Relaxed structures from a DFT study of these cases:
- an N vacancy with added O near the interface of Al2O3 on GaN(0001)
- an N vacancy near the interface of Al2O3 on GaN(0001)

They can include metastable forms and reference structures, such as a clean host or a free molecule. Learned potentials proposed many of the starting structures, and made any amorphous part.

A periodic cell (Al52Ga75H4N74O80, net moment 1 μB), relaxed in HSE06:
285
Lattice="11.4785 0 0 -0.4415 11.47 0 -0.3313 -0.3754 23.6772" pbc="T T T"
N 7.862 5.5 0.037
N 0.793 10.089 0.034
N 8.741 2.458 0.111
N 2.526 4.007 0.076
N 10.956 4.787 0.123
N 6.963 8.557 0.149
N 6.54 0.174 0.231
N 0.337 1.689 0.189
N 4.749 6.268 0.165
N 3.905 9.367 0.184
N 1.684 7.064 0.252
N 10.046 7.835 0.286
N 9.156 10.891 0.278
Ga 5.161 1.486 0.67
Ga 2.159 2.195 0.698
Ga 7.356 3.74 0.67
Ga 4.312 4.471 0.746
Ga 2.545 10.63 0.739
Ga 8.301 0.732 0.848
Ga 10.476 3.01 0.768
Ga 1.226 5.245 0.799
Ga 9.577 6.006 0.798
Ga 6.556 6.753 0.767
Ga 3.482 7.576 0.816
Ga 0.343 8.359 0.831
Ga 5.669 9.831 0.824
Ga 10.966 11.34 0.795
Ga 8.685 9.086 0.879
N 5.186 1.445 2.659
N 2.113 2.203 2.668
N 10.503 2.974 2.717
N 7.396 3.731 2.67
N 4.309 4.492 2.707
N 1.229 5.265 2.741
N 9.612 6.018 2.747
N 6.532 6.79 2.727
N 2.541 10.625 2.703
N 10.954 11.377 2.736
N 8.289 0.694 2.774
N 3.438 7.565 2.753
N 0.354 8.333 2.766
N 8.723 9.094 2.802
N 5.65 9.857 2.759
Ga 3.434 0.939 3.338
Ga 5.641 3.217 3.328
Ga 6.509 0.188 3.364
Ga 0.355 1.699 3.355
Ga 8.727 2.487 3.366
Ga 2.551 3.976 3.353
Ga 10.941 4.751 3.379
Ga 7.841 5.5 3.356
Ga 4.765 6.274 3.351
Ga 1.674 7.046 3.389
Ga 10.057 7.805 3.384
Ga 6.957 8.57 3.401
Ga 3.87 9.361 3.366
Ga 0.797 10.116 3.396
Ga 9.18 10.886 3.395
N 6.519 0.182 5.314
N 3.426 0.936 5.298
N 0.349 1.692 5.313
N 8.74 2.47 5.323
N 5.645 3.223 5.29
N 2.544 3.98 5.312
N 10.941 4.747 5.334
N 7.849 5.516 5.309
N 4.762 6.288 5.307
N 1.665 7.042 5.343
N 10.061 7.807 5.335
N 6.968 8.587 5.345
N 3.868 9.358 5.319
N 0.785 10.108 5.341
N 9.186 10.881 5.343
Ga 5.188 1.448 5.945
Ga 7.407 3.737 5.947
Ga 4.317 4.497 5.92
Ga 6.533 6.795 5.947
Ga 3.44 7.568 5.936
Ga 11.391 -0.083 5.989
Ga 8.289 0.681 5.958
Ga 2.105 2.199 5.969
Ga 10.509 2.96 5.973
Ga 1.224 5.251 5.967
Ga 9.61 6.023 5.96
Ga 0.34 8.325 5.972
Ga 8.746 9.092 5.971
Ga 5.637 9.871 5.954
Ga 2.546 10.631 5.969
N -0.073 -0.096 7.948
N 8.293 0.668 7.913
N 5.176 1.451 7.894
N 2.098 2.199 7.933
N 10.518 2.95 7.937
N 7.414 3.74 7.899
N 4.315 4.511 7.868
N 9.607 6.021 7.914
N 6.541 6.813 7.895
N 3.431 7.574 7.903
N 0.346 8.313 7.942
N 8.766 9.09 7.924
N 5.633 9.882 7.905
N 2.534 10.629 7.921
N 1.216 5.252 7.956
Ga 8.737 2.452 8.534
Ga 5.637 3.233 8.501
Ga 2.577 3.973 8.536
Ga 4.773 6.294 8.484
Ga 1.677 7.047 8.48
Ga 6.978 8.617 8.511
Ga 3.865 9.37 8.532
Ga 6.513 0.204 8.551
Ga 3.424 0.932 8.581
Ga 0.35 1.67 8.626
Ga 10.898 4.744 8.571
Ga 7.843 5.527 8.554
Ga 10.063 7.785 8.583
Ga 0.793 10.087 8.609
Ga 9.195 10.88 8.574
N 5.631 3.259 10.43
N 4.779 6.32 10.413
N 6.988 8.669 10.447
N 6.488 0.253 10.502
N 3.401 0.926 10.541
N 8.739 2.456 10.473
N 2.605 3.983 10.504
N 7.816 5.534 10.521
N 10.076 7.751 10.544
N 3.85 9.381 10.478
N 9.22 10.886 10.525
N 0.347 1.637 10.63
N 10.868 4.746 10.552
O 1.699 7.026 10.578
N 0.81 10.011 10.58
Ga 1.202 5.161 11.01
Ga 10.468 2.921 11.146
Ga 7.392 3.719 11.05
Ga 4.381 4.555 11.081
Ga 6.523 6.872 11.069
Ga 3.557 7.612 11.103
Ga 8.769 9.115 11.091
Ga 5.639 9.933 11.063
Ga 8.282 0.675 11.166
Ga 5.148 1.526 11.168
Ga 2.124 2.209 11.208
Ga 2.539 10.62 11.218
Ga 9.53 6.021 11.284
Ga 0.293 8.284 11.302
Ga -0.511 11.276 11.297
H 8.32 0.636 12.706
O 1.099 5.043 12.837
O 6.584 7.398 12.832
O 4.795 1.945 12.941
O 7.314 3.371 12.875
O 4.771 4.781 12.925
O 3.874 7.507 12.9
O 9.083 8.961 12.922
O 5.325 9.992 12.878
O 1.838 2.473 13.047
O 10.391 3.009 13.084
O 9.027 6.141 13.145
O -0.241 10.695 13.092
O 2.557 10.841 13.103
O 0.237 7.853 13.178
Al 5.603 3.307 13.748
Al 8.142 7.679 13.665
Al 0.504 3.591 13.796
Al 5.302 8.385 13.818
Al 8.719 2.908 13.889
Al 4.033 6.066 13.929
Al 4.166 10.89 13.945
Al 0.84 6.377 13.957
Al 10.565 9.21 14.089
Al 1.128 11.141 14.312
Al 2.837 2.407 14.535
O 8.648 1.336 14.752
O -0.291 5.232 14.828
O 2.433 6.195 14.77
Al 9.333 5.744 14.924
O 6.971 8.625 14.855
O 5.524 0.475 15.012
O 4.118 3.595 15.007
O 4.257 9.421 14.981
O 5.09 6.868 15.059
O 9.647 7.633 15.11
O 0.409 0.79 15.165
O 3.034 0.755 15.23
O 6.651 2.981 15.228
O 8.968 4.026 15.183
O 0.704 9.635 15.244
O 9.44 10.254 15.218
Al 10.138 0.51 15.368
O 1.349 3.148 15.363
Al 7.017 1.175 15.589
O 7.525 5.947 15.668
Al 7.964 9.642 15.944
Al 6.504 7.327 16.13
Al 7.46 4.224 16.295
Al 4.494 0.843 16.503
Al 2.419 6.489 16.519
Al 0.623 1.97 16.636
Al -0.165 5.06 16.633
O 7.253 11.095 16.551
Al 4.346 3.958 16.737
Al 4.067 9.158 16.669
O 10.327 1.441 16.84
O 2.58 8.218 16.845
O 0.745 6.488 16.898
Al 0.972 9.104 16.896
O 9.728 5.827 16.957
Al 9.618 7.61 17.031
O 7.969 8.278 17.083
O 6.146 1.435 17.203
O 3.815 2.367 17.296
O 5.922 4.518 17.378
O 3.233 5.215 17.42
O 5.325 8.054 17.353
O 10.765 8.902 17.443
O -0.019 3.551 17.509
O 3.973 10.754 17.461
O 8.508 3.822 17.774
Al 9.567 2.463 18.025
Al 7.148 0.366 18.072
O 1.496 1.392 18.119
O 1.549 9.857 18.477
O 8.496 1.187 18.749
Al 9.061 5.357 18.699
Al 3.308 2.328 18.988
O 9.695 7.216 18.997
Al 5.067 7.684 19.07
Al 10.271 9.311 19.125
Al 1.527 -0.018 19.209
Al 5.892 4.644 19.208
O 5.904 10.799 19.248
O -0.635 11.024 19.32
Al 0.309 3.469 19.386
O 2.133 3.679 19.352
O 10.709 4.962 19.443
Al 2.928 5.322 19.378
O 4.647 6.017 19.423
O 3.74 8.817 19.421
O 8.679 10.124 19.361
Al 4.086 10.656 19.359
O 10.559 2.2 19.505
O 1.673 6.646 19.459
O 3.389 0.606 19.599
Al 9.856 0.506 19.681
O 4.806 3.281 19.678
O 7.537 5.206 19.708
Al 1.937 8.45 19.652
Al -0.199 6.666 19.813
O 6.491 8.105 19.942
Al 7.109 9.695 19.871
O 0.11 8.5 20.08
O 1.58 -0.28 21.136
O 6.733 2.104 21.346
O 0.535 3.631 21.309
O 3.047 5.136 21.301
O 3.972 10.623 21.319
O 9.313 0.632 21.41
O 3.4 2.287 21.544
O 5.806 4.78 21.529
O 2.035 8.655 21.469
Al 5.24 2.949 21.564
O 8.963 3.861 21.585
O 10.776 6.318 21.552
O 7.24 9.761 21.638
Al 3.161 0.457 21.676
Al 7.603 5.133 21.654
O 8.018 6.924 21.725
O 4.826 7.646 21.741
O 10.025 9.264 21.736
Al 0.475 9.596 21.766
Al 8.344 2.139 21.903
Al 2.234 3.646 21.864
Al 10.607 4.521 21.919
Al 6.629 8.072 21.89
Al 4.478 5.9 21.982
Al 3.66 9.007 22.008
Al 9.626 7.527 22.139
Al 8.764 10.479 22.138
H -0.017 1.293 22.848
H 6.246 -0.233 22.889
H 1.35 6.716 22.912
N 3.093 0.514 23.648
N 5.259 2.868 23.648

A periodic cell (Al52Ga75H4N74O80, net moment 1 μB), relaxed in HSE06:
285
Lattice="11.4785 0 0 -0.4415 11.47 0 -0.3313 -0.3754 23.6772" pbc="T T T"
N 7.859 5.496 0.038
N 0.791 10.088 0.037
N 8.739 2.455 0.114
N 2.525 4.002 0.074
N 10.953 4.783 0.119
N 6.539 0.172 0.235
N 0.335 1.685 0.189
N 4.748 6.265 0.165
N 6.961 8.554 0.151
N 3.905 9.365 0.185
N 1.683 7.062 0.251
N 10.043 7.833 0.288
N 9.154 10.888 0.281
Ga 5.159 1.482 0.673
Ga 2.157 2.191 0.696
Ga 7.354 3.737 0.673
Ga 4.312 4.468 0.742
Ga 2.544 10.627 0.738
Ga 10.475 3.006 0.766
Ga 1.223 5.241 0.793
Ga 9.575 6.003 0.794
Ga 6.555 6.75 0.768
Ga 3.481 7.573 0.813
Ga 0.34 8.356 0.828
Ga 5.668 9.828 0.826
Ga 10.963 11.337 0.797
Ga 8.3 0.729 0.853
Ga 8.683 9.084 0.882
N 5.186 1.441 2.664
N 2.112 2.196 2.665
N 10.501 2.967 2.715
N 7.397 3.728 2.674
N 4.311 4.488 2.702
N 1.227 5.259 2.735
N 9.609 6.015 2.742
N 6.533 6.787 2.727
N 3.439 7.562 2.749
N 2.541 10.622 2.701
N 10.952 11.373 2.738
N 8.289 0.689 2.779
N 0.352 8.331 2.762
N 8.721 9.091 2.804
N 5.651 9.854 2.761
Ga 3.433 0.934 3.341
Ga 5.641 3.214 3.33
Ga 2.554 3.969 3.341
Ga 4.766 6.269 3.346
Ga 6.508 0.183 3.369
Ga 0.354 1.695 3.357
Ga 8.727 2.483 3.369
Ga 10.935 4.746 3.369
Ga 7.84 5.498 3.358
Ga 1.673 7.043 3.378
Ga 10.055 7.801 3.381
Ga 6.957 8.567 3.406
Ga 3.87 9.359 3.363
Ga 0.797 10.113 3.394
Ga 9.18 10.881 3.4
N 6.519 0.177 5.319
N 3.426 0.931 5.302
N 0.349 1.688 5.316
N 8.739 2.465 5.326
N 5.645 3.22 5.292
N 2.552 3.968 5.293
N 10.928 4.741 5.316
N 7.848 5.514 5.311
N 4.765 6.282 5.298
N 1.665 7.036 5.324
N 10.058 7.802 5.329
N 3.869 9.359 5.312
N 0.788 10.106 5.336
N 9.187 10.875 5.349
N 6.968 8.584 5.35
Ga 5.187 1.444 5.947
Ga 7.407 3.735 5.949
Ga 4.315 4.497 5.919
Ga 1.221 5.236 5.928
Ga 3.44 7.564 5.921
Ga -0.084 -0.09 5.995
Ga 8.29 0.676 5.962
Ga 2.107 2.197 5.97
Ga 10.509 2.959 5.974
Ga 9.612 6.021 5.961
Ga 6.529 6.791 5.952
Ga 0.342 8.319 5.961
Ga 8.749 9.085 5.979
Ga 5.634 9.865 5.96
Ga 2.546 10.624 5.973
N 8.295 0.665 7.916
N 5.176 1.45 7.895
N 2.101 2.194 7.934
N 10.516 2.945 7.937
N 7.414 3.74 7.9
N 4.312 4.513 7.867
N 1.204 5.2 7.874
N 9.611 6.022 7.916
N 6.539 6.81 7.899
N 3.442 7.574 7.864
N 0.345 8.311 7.911
N 8.772 9.082 7.933
N 5.632 9.878 7.91
N 2.535 10.623 7.926
N -0.066 -0.104 7.955
Ga 8.737 2.451 8.535
Ga 5.633 3.237 8.499
Ga 2.567 3.981 8.53
Ga 4.76 6.303 8.489
Ga 1.673 7.001 8.485
Ga 6.981 8.613 8.515
Ga 3.86 9.352 8.535
Ga 6.512 0.201 8.551
Ga 3.424 0.928 8.581
Ga 0.352 1.667 8.623
Ga 10.912 4.746 8.562
Ga 7.846 5.529 8.555
Ga 10.086 7.783 8.593
Ga 0.797 10.063 8.614
Ga 9.199 10.875 8.577
N 5.629 3.269 10.426
N 4.773 6.338 10.422
N 6.489 0.259 10.501
N 3.397 0.937 10.539
N 8.742 2.467 10.472
N 2.595 4.003 10.502
N 10.884 4.76 10.544
N 7.819 5.541 10.521
N 6.994 8.672 10.451
N 3.853 9.385 10.485
N 9.222 10.891 10.528
N 0.347 1.645 10.626
N 10.097 7.76 10.561
N 0.81 10.01 10.592
Ga 7.391 3.726 11.049
Ga 1.22 5.227 11.023
Ga 10.475 2.939 11.142
Ga 4.376 4.568 11.075
Ga 6.523 6.878 11.081
Ga 8.775 9.117 11.102
Ga 5.643 9.936 11.063
Ga 8.285 0.684 11.165
Ga 5.148 1.534 11.163
Ga 2.122 2.228 11.206
O 1.735 7.067 11.171
Ga 3.552 7.626 11.151
Ga 2.542 10.629 11.216
Ga 9.538 6.025 11.28
Ga -0.507 11.284 11.297
Ga 0.299 8.301 11.378
H 8.323 0.65 12.705
O 1.047 4.995 12.849
O 6.624 7.394 12.845
O 4.795 1.954 12.932
O 7.308 3.381 12.872
O 4.76 4.789 12.924
O 3.965 7.54 12.928
O 9.083 8.982 12.933
O 5.36 10.005 12.882
O 1.833 2.449 13.049
O 10.377 2.995 13.08
O 9.054 6.139 13.144
O -0.232 10.708 13.094
O 2.571 10.838 13.106
O 0.169 7.877 13.258
Al 5.596 3.314 13.745
Al 8.175 7.68 13.682
Al 0.49 3.566 13.799
Al 5.348 8.394 13.829
Al 8.707 2.906 13.889
Al 4.052 6.089 13.933
Al 0.829 6.368 13.933
Al 4.183 10.879 13.94
Al 10.568 9.227 14.106
Al 1.134 11.16 14.322
Al 2.831 2.411 14.537
O 2.433 6.209 14.741
O 8.639 1.334 14.755
O -0.298 5.244 14.848
Al 9.339 5.737 14.931
O 6.978 8.622 14.869
O 5.511 0.486 15.01
O 4.117 3.59 15.006
O 4.287 9.425 14.987
O 5.101 6.853 15.092
O 9.608 7.632 15.125
O 0.398 0.807 15.162
O 3.017 0.762 15.238
O 6.649 2.983 15.224
O 8.965 4.021 15.185
O 9.441 10.261 15.233
O 0.705 9.663 15.261
Al 10.132 0.519 15.373
O 1.347 3.152 15.363
Al 7.007 1.177 15.589
O 7.533 5.944 15.687
Al 7.965 9.642 15.956
Al 6.51 7.324 16.147
Al 7.458 4.222 16.297
Al 4.484 0.846 16.503
Al 2.427 6.498 16.495
Al 0.62 1.98 16.64
Al -0.153 5.076 16.643
O 7.243 11.096 16.552
Al 4.342 3.961 16.734
Al 4.075 9.161 16.671
O 10.322 1.455 16.843
O 2.589 8.224 16.835
O 0.757 6.507 16.898
Al 0.973 9.094 16.899
O 9.735 5.827 16.976
Al 9.605 7.608 17.04
O 7.962 8.285 17.106
O 6.139 1.437 17.203
O 3.809 2.371 17.298
O 5.918 4.513 17.381
O 3.228 5.221 17.41
O 5.328 8.061 17.366
O 10.762 8.893 17.446
O -0.005 3.564 17.515
O 3.97 10.757 17.464
O 8.503 3.821 17.779
Al 9.552 2.459 18.033
Al 7.138 0.365 18.073
O 1.491 1.394 18.124
O 1.547 9.851 18.481
Al 9.06 5.355 18.706
O 8.489 1.18 18.753
Al 3.307 2.328 18.99
O 9.691 7.216 19.013
Al 5.063 7.682 19.077
Al 10.269 9.308 19.126
Al 1.525 -0.02 19.208
Al 5.888 4.64 19.207
O 5.901 10.795 19.25
O -0.637 11.023 19.318
Al 0.307 3.466 19.385
O 2.134 3.68 19.356
Al 2.922 5.325 19.374
O 4.643 6.014 19.424
O 3.736 8.816 19.429
O 8.678 10.122 19.37
Al 4.082 10.654 19.36
O 10.552 2.2 19.505
O 10.704 4.958 19.46
O 1.666 6.646 19.465
O 3.385 0.605 19.6
Al 9.853 0.502 19.683
O 4.808 3.275 19.681
O 7.532 5.204 19.711
Al 1.933 8.448 19.658
Al -0.202 6.666 19.821
O 6.488 8.102 19.948
Al 7.106 9.691 19.872
O 0.106 8.501 20.088
O 1.576 -0.281 21.138
O 6.73 2.098 21.35
O 0.534 3.622 21.31
O 3.043 5.137 21.302
O 3.97 10.623 21.322
O 9.312 0.631 21.414
O 3.4 2.284 21.546
O 5.802 4.776 21.533
O 2.032 8.653 21.474
Al 5.238 2.945 21.563
O 8.959 3.857 21.587
O 10.776 6.317 21.56
O 7.235 9.759 21.64
Al 3.159 0.456 21.676
Al 7.599 5.13 21.655
O 8.015 6.92 21.729
O 4.823 7.644 21.744
O 10.022 9.263 21.743
Al 0.471 9.595 21.768
Al 8.342 2.135 21.905
Al 2.233 3.643 21.861
Al 10.604 4.518 21.912
Al 6.627 8.07 21.892
Al 4.475 5.897 21.981
Al 3.659 9.006 22.007
Al 9.623 7.526 22.141
Al 8.76 10.477 22.14
H -0.019 1.288 22.848
H 6.245 -0.236 22.894
H 1.347 6.715 22.91
N 3.092 0.511 23.649
N 5.259 2.863 23.65
